Relaxed structures from a DFT study of gaseous CuCl(CNMe); name: chloro(methyl isocyanide)copper

They can include metastable forms and fragments. An ion may have rearranged or come apart. Learned potentials proposed many of the starting structures.

The neutral form of CuCl(CNMe) (2 C, 1 Cl, 1 Cu, 3 H and 1 N atoms, singlet), relaxed in ωB97X-D3(BJ):
8
pbc="F F F"
Cu -0.948 -0.598 2.446
Cl -1.69 -1.066 4.353
C -0.297 -0.187 0.767
N 0.11 0.069 -0.282
C 0.612 0.386 -1.578
H 0.49 -0.479 -2.229
H 0.055 1.232 -1.979
H 1.668 0.643 -1.498

The cation of CuCl(CNMe) (2 C, 1 Cl, 1 Cu, 3 H and 1 N atoms, charge +1, doublet), relaxed in ωB97X-D3(BJ):
8
pbc="F F F"
Cu -0.885 0.372 2.606
Cl -2.283 0.382 4.115
C -0.188 0.138 0.816
N 0.207 -0.006 -0.248
C 0.699 -0.189 -1.584
H 0.828 -1.257 -1.758
H -0.031 0.228 -2.277
H 1.652 0.332 -1.671

The anion of CuCl(CNMe) (2 C, 1 Cl, 1 Cu, 3 H and 1 N atoms, charge -1, doublet), relaxed in ωB97X-D3(BJ):
8
pbc="F F F"
Cu -1.061 0.45 2.139
Cl -2.05 1.492 3.75
C -0.217 -0.495 0.795
N 0.344 -1.008 -0.173
C 0.678 -0.246 -1.39
H 0.185 -0.709 -2.252
H 0.362 0.804 -1.311
H 1.759 -0.289 -1.559
